Relaxed surfaces of TaHf2AlC2 (P63/mmc)

Miller indices refer to the conventional cell with roughly a = 3.2 Å, c = 19.4 Å. A slab's termination, or an adsorbate's site, needn't be the most stable one. Unless it was free, the lattice is the bulk crystal's, which may come from another functional.

A (0001) slab (2 Al, 4 C, 4 Hf and 2 Ta atoms), relaxed in r2SCAN with the first 5 atoms held:
12
Lattice="3.2299 0 0 -1.615 2.7972 0 0 0 31.976" pbc="T T F"
Ta 0 0 12.324
C 0 1.865 13.614
Hf 1.615 0.932 14.828
Al 0 0 17.148
Hf 1.615 0.932 19.469
Al 0 0 7.546
Hf 0 1.865 9.82
C 1.615 0.932 11.046
C 0 1.865 20.678
Ta 0 0 21.969
C 1.615 0.932 23.265
Hf 0 1.865 24.46

A (10-10) slab (8 Al, 16 C, 16 Hf and 8 Ta atoms), relaxed in r2SCAN:
48
Lattice="3.2299 0 0 0 19.2968 0 0 0 28.9861" pbc="T T F"
Al 0 4.824 7.992
Hf 1.615 2.429 8.584
Hf 1.615 7.219 8.584
C 0 1.183 9.389
C 0 8.465 9.389
Al 1.615 4.824 10.342
Ta 1.615 0.087 10.489
Ta 1.615 9.561 10.489
C 0 10.952 11.198
C 0 17.993 11.198
Hf 0 2.606 11.269
Hf 0 7.042 11.269
Hf 1.615 12.128 12.118
Hf 1.615 16.818 12.118
C 1.615 1.295 12.198
C 1.615 8.353 12.198
Ta 0 0.026 13.144
Ta 0 9.623 13.144
Al 0 14.473 13.119
Al 0 4.824 13.173
Hf 1.615 2.513 14.043
Hf 1.615 7.136 14.043
C 1.615 10.944 13.994
C 1.615 18.001 13.994
Hf 0 12.161 14.943
Hf 0 16.784 14.943
C 0 1.295 14.992
C 0 8.353 14.992
Ta 1.615 9.674 15.842
Al 1.615 14.473 15.813
Ta 1.615 19.271 15.842
Al 1.615 4.824 15.868
C 0 10.943 16.788
C 0 18.002 16.788
Hf 0 2.479 16.869
Hf 0 7.169 16.869
Hf 1.615 12.254 17.717
Hf 1.615 16.691 17.717
C 1.615 1.304 17.788
C 1.615 8.345 17.788
Ta 0 9.736 18.497
Ta 0 19.209 18.497
Al 0 14.473 18.644
C 1.615 10.831 19.597
C 1.615 18.114 19.597
Hf 0 12.078 20.402
Hf 0 16.867 20.402
Al 1.615 14.473 20.994

A (10-11) slab (8 Al, 16 C, 16 Hf and 8 Ta atoms), relaxed in r2SCAN with the first 24 atoms held:
48
Lattice="3.2299 0 0 1.615 19.4985 0 0 0 28.9699" pbc="T T F"
C 3.23 10.29 12.068
Ta 1.615 18.696 12.344
C 1.615 7.604 12.621
Al 3.23 3.972 13.037
C 3.23 17.286 13.082
Hf 1.615 11.357 13.165
Hf 1.615 1.541 13.626
Ta 3.23 8.746 13.729
Hf 1.615 15.951 13.831
Hf 1.615 6.135 14.292
C 3.23 0.206 14.375
Al 3.23 13.52 14.421
C 1.615 9.889 14.836
Ta 3.23 18.295 15.113
C 3.23 7.202 15.389
Al 1.615 3.57 15.805
Hf 3.23 10.956 15.933
C 1.615 16.885 15.851
Hf 3.23 1.14 16.395
Ta 1.615 8.345 16.497
Hf 3.23 15.55 16.599
Hf 3.23 5.734 17.061
C 3.23 19.303 17.143
Al 1.615 13.119 17.189
Al 3.23 4.71 7.973
Hf 1.615 2.248 8.202
C 3.23 0.89 8.813
Hf 1.615 7.007 8.893
Ta 3.23 19.142 9.745
C 3.23 8.13 9.87
Al 1.615 4.37 10.291
C 1.615 17.665 10.265
Hf 3.23 2.02 10.877
Hf 3.23 16.382 11.037
Ta 1.615 9.066 11.123
Hf 3.23 6.452 11.517
C 1.615 0.6 11.617
Al 1.615 13.966 11.829
C 3.23 9.464 17.58
Ta 1.615 17.863 17.724
C 1.615 6.747 18.171
Hf 1.615 10.61 18.696
C 3.23 16.63 18.67
Ta 3.23 8.01 19.099
Hf 1.615 15.257 19.272
Al 3.23 12.844 19.724
C 1.615 8.933 20.371
Hf 3.23 10.084 21.23

A (20-21) slab (16 Al, 32 C, 32 Hf and 16 Ta atoms), relaxed in r2SCAN with the first 54 atoms held:
96
Lattice="3.2299 0 0 1.615 38.6949 0 0 0 29.9442" pbc="T T F"
C 1.615 0.949 11.894
Ta 1.615 28.667 12.034
C 3.23 17.69 12.173
C 1.615 8 12.405
Hf 3.23 21.474 12.447
Al 1.615 33.479 12.382
Hf 1.615 11.783 12.68
Ta 1.615 38.29 12.731
Hf 3.23 26.103 12.783
Hf 1.615 16.413 13.015
Al 3.23 4.407 13.08
C 3.23 29.886 13.057
C 1.615 20.196 13.289
Ta 3.23 9.219 13.429
C 3.23 36.937 13.568
Hf 1.615 2.025 13.842
Al 3.23 14.03 13.777
C 1.615 27.246 13.8
Ta 3.23 18.842 14.126
Hf 1.615 31.029 14.074
Hf 1.615 6.655 14.178
Hf 1.615 35.659 14.41
C 1.615 10.438 14.452
Al 3.23 23.654 14.475
C 3.23 0.747 14.684
Ta 3.23 28.465 14.823
C 1.615 17.488 14.963
C 3.23 7.798 15.195
Hf 1.615 21.271 15.237
Al 3.23 33.277 15.172
Hf 3.23 11.581 15.469
Ta 3.23 38.088 15.521
Hf 1.615 25.901 15.572
Hf 3.23 16.21 15.805
C 1.615 29.684 15.847
Al 1.615 4.205 15.87
C 3.23 19.993 16.079
Ta 1.615 9.017 16.218
C 1.615 36.735 16.358
Hf 3.23 1.823 16.632
Al 1.615 13.828 16.567
C 3.23 27.044 16.59
Ta 1.615 18.64 16.916
Hf 3.23 30.827 16.864
Hf 3.23 6.452 16.967
C 3.23 10.235 17.242
Hf 3.23 35.457 17.2
Al 1.615 23.451 17.265
C 1.615 0.545 17.474
Ta 1.615 28.263 17.613
C 3.23 17.286 17.753
C 1.615 7.595 17.985
Hf 3.23 21.069 18.027
Al 1.615 33.074 17.962
Al 3.23 4.793 7.973
Hf 1.615 2.352 8.377
Hf 1.615 7.149 8.733
C 3.23 1.041 9.084
Al 3.23 24.006 9.384
C 3.23 8.343 9.624
Hf 1.615 21.565 9.774
Hf 1.615 26.363 10.1
Ta 3.23 38.558 10.101
Al 1.615 4.613 10.311
C 3.23 20.245 10.466
C 1.615 37.124 10.727
Ta 1.615 9.357 10.805
C 3.23 27.622 10.929
Hf 3.23 2.314 11.062
Hf 3.23 6.778 11.384
Ta 1.615 19.079 11.499
C 3.23 10.687 11.644
Hf 3.23 35.892 11.581
Al 1.615 23.851 11.748
Ta 1.615 37.846 18.156
Hf 1.615 11.469 18.26
Hf 3.23 25.71 18.408
Hf 1.615 15.929 18.587
C 3.23 29.463 18.618
Ta 3.23 8.897 18.843
C 1.615 19.835 18.894
C 3.23 36.686 19.189
Al 3.23 13.632 19.337
C 1.615 26.803 19.425
Ta 3.23 18.397 19.532
Hf 1.615 30.688 19.647
Hf 1.615 35.361 19.887
C 1.615 9.911 20.027
Ta 3.23 28.135 20.247
Al 3.23 32.989 20.516
C 1.615 17.222 20.555
Hf 3.23 11.105 20.917
Hf 3.23 15.911 21.264
C 1.615 29.15 21.447
Al 1.615 13.466 21.675
Hf 3.23 30.358 22.218
